Relaxed structures: P4/nmm LaSF(001) on F-43m GaP(110)

4 cells of LaSF(001) on 3 of GaP(110), with [110] along [001]; the film is strained by +0.9% and −4.9% in the plane and +2.3% along its normal. The learned potential PET-MAD placed the film on the substrate, for up to three pairs of terminations. DFT then relaxed up to 6 Å on each side of the interface, with the rest of the substrate held and the rest of the film rigid, and the same atoms of each slab alone.

The interface (24 F, 30 Ga, 24 La, 30 P and 24 S atoms), relaxed in r2SCAN+rVV10:
132
Lattice="0 5.4344 0 -11.5282 0 0 0 0 53.76" pbc="T T F"
P -7.692 1.202 7.33
P -3.849 1.202 7.33
P -0.006 1.202 7.33
Ga -9.613 2.338 7.93
Ga -5.77 2.338 7.93
Ga -1.927 2.338 7.93
Ga -7.686 0.001 9.379
Ga -3.843 0.001 9.379
Ga -0.001 0.001 9.379
P -9.609 4.078 9.465
P -5.766 4.078 9.465
P -1.923 4.078 9.465
P -7.686 1.336 11.356
P -3.843 1.336 11.356
P -0.001 1.336 11.356
Ga -9.606 2.704 11.394
Ga -5.763 2.704 11.394
Ga -1.92 2.704 11.394
Ga -7.685 0 13.292
Ga -3.843 0 13.292
Ga 0 0 13.292
P -9.607 4.076 13.292
P -5.764 4.076 13.292
P -1.921 4.076 13.292
P -7.685 1.359 15.214
P -3.843 1.359 15.214
P 0 1.359 15.214
Ga -9.607 2.717 15.214
Ga -5.764 2.717 15.214
Ga -1.921 2.717 15.214
Ga -7.685 0 17.135
Ga -3.843 0 17.135
Ga 0 0 17.135
P -9.607 4.076 17.135
P -5.764 4.076 17.135
P -1.921 4.076 17.135
P -7.685 1.359 19.056
P -3.843 1.359 19.056
P 0 1.359 19.056
Ga -9.607 2.717 19.056
Ga -5.764 2.717 19.056
Ga -1.921 2.717 19.056
P -9.614 4.071 20.978
P -5.764 4.088 20.998
P -1.915 4.071 20.978
Ga -7.693 5.433 20.973
Ga -3.835 5.433 20.974
Ga 0 5.433 20.978
P 0 1.258 22.939
P -7.698 1.422 22.874
P -3.83 1.423 22.874
Ga -9.687 2.698 22.89
Ga -5.764 2.743 22.928
Ga -1.842 2.698 22.89
Ga -7.954 5.381 24.632
Ga -3.575 5.381 24.632
P -5.764 4.355 24.807
P -9.62 3.867 24.878
P -1.908 3.868 24.878
Ga 0 5.397 25.005
S -5.764 3.432 26.752
S -8.442 0.778 26.86
S -3.087 0.778 26.86
S 0 3.377 27.431
La -8.724 3.448 27.835
La -2.805 3.449 27.835
La -5.764 0.708 27.989
La 0 0.7 28.06
F -7.147 2.121 29.435
F -4.381 2.121 29.435
F -9.935 2.018 29.545
F -1.594 2.019 29.545
F -9.964 4.83 29.542
F -7.172 4.774 29.454
F -4.356 4.774 29.454
F -1.565 4.83 29.542
La -0.001 3.425 31.106
La -8.619 0.715 31.201
La -2.91 0.715 31.201
La -5.765 3.434 31.18
S -5.765 0.715 32.011
S -0.001 0.715 32.011
S -8.647 3.432 32.011
S -2.883 3.432 32.011
S -8.646 0.714 34.115
S -2.882 0.714 34.115
S -5.764 3.432 34.115
S 0.001 3.432 34.115
La -5.765 0.713 34.99
La -0.001 0.713 34.99
La -8.647 3.43 34.99
La -2.883 3.43 34.99
F -10.088 2.072 36.609
F -7.206 2.073 36.611
F -4.324 2.072 36.609
F -1.442 2.073 36.611
F -10.088 4.79 36.611
F -7.206 4.79 36.609
F -4.324 4.79 36.611
F -1.442 4.79 36.609
La -8.647 0.715 38.231
La -2.883 0.715 38.231
La -5.765 3.432 38.231
La -0.001 3.432 38.231
S -5.765 0.715 39.105
S -0.001 0.715 39.105
S -8.647 3.432 39.105
S -2.883 3.432 39.105
S -8.646 0.714 41.209
S -2.882 0.714 41.209
S -5.764 3.432 41.209
S 0.001 3.432 41.209
La -5.766 0.712 42.084
La -0.002 0.712 42.084
La -8.648 3.429 42.084
La -2.884 3.429 42.084
F -10.086 2.07 43.718
F -7.202 2.07 43.718
F -4.322 2.07 43.718
F -1.438 2.07 43.718
F -10.084 4.787 43.718
F -7.204 4.787 43.718
F -4.32 4.787 43.718
F -1.44 4.787 43.718
La -8.645 0.711 45.361
La -2.881 0.711 45.361
La -5.763 3.428 45.361
La 0.001 3.428 45.361
S -11.526 0.714 46.309
S -5.762 0.714 46.309
S -8.644 3.432 46.309
S -2.88 3.432 46.309

The strained slab of P4/nmm LaSF(001) alone (24 F, 24 La and 24 S atoms), relaxed in r2SCAN+rVV10:
72
Lattice="0 5.4344 0 -11.5282 0 0 0 0 33.6" pbc="T T F"
S -8.649 0.749 7.124
S -2.885 0.749 7.124
S -5.767 3.466 7.124
S -0.003 3.466 7.123
La -5.767 0.749 8.078
La -0.003 0.749 8.078
La -8.649 3.466 8.078
La -2.884 3.466 8.078
F -10.09 2.107 9.701
F -7.207 2.107 9.701
F -4.325 2.108 9.701
F -1.443 2.106 9.701
F -10.089 4.825 9.702
F -7.208 4.824 9.701
F -4.325 4.825 9.701
F -1.443 4.824 9.701
La -8.648 0.748 11.325
La -2.884 0.749 11.325
La -5.766 3.466 11.325
La -0.002 3.466 11.325
S -5.767 0.749 12.201
S -0.003 0.749 12.201
S -8.649 3.466 12.201
S -2.885 3.466 12.201
S -8.648 0.748 14.306
S -2.884 0.748 14.306
S -5.766 3.465 14.306
S -0.002 3.465 14.306
La -5.767 0.747 15.181
La -0.003 0.747 15.181
La -8.649 3.464 15.181
La -2.885 3.464 15.181
F -10.09 2.106 16.8
F -7.208 2.107 16.802
F -4.326 2.106 16.8
F -1.444 2.107 16.802
F -10.09 4.824 16.802
F -7.208 4.823 16.8
F -4.326 4.824 16.802
F -1.444 4.823 16.8
La -8.649 0.748 18.421
La -2.885 0.748 18.421
La -5.767 3.465 18.421
La -0.003 3.465 18.421
S -5.767 0.749 19.295
S -0.003 0.749 19.295
S -8.649 3.466 19.295
S -2.885 3.466 19.295
S -8.648 0.748 21.4
S -2.884 0.748 21.4
S -5.766 3.465 21.4
S -0.002 3.465 21.4
La -5.768 0.746 22.275
La -0.004 0.746 22.275
La -8.65 3.463 22.275
La -2.886 3.463 22.275
F -10.088 2.104 23.908
F -7.204 2.104 23.908
F -4.324 2.104 23.908
F -1.44 2.104 23.908
F -10.086 4.821 23.908
F -7.206 4.821 23.908
F -4.322 4.821 23.908
F -1.442 4.821 23.908
La -8.647 0.744 25.551
La -2.883 0.744 25.551
La -5.765 3.462 25.551
La -0.001 3.462 25.551
S -5.764 0.748 26.5
S 0 0.748 26.5
S -8.646 3.465 26.5
S -2.882 3.465 26.5
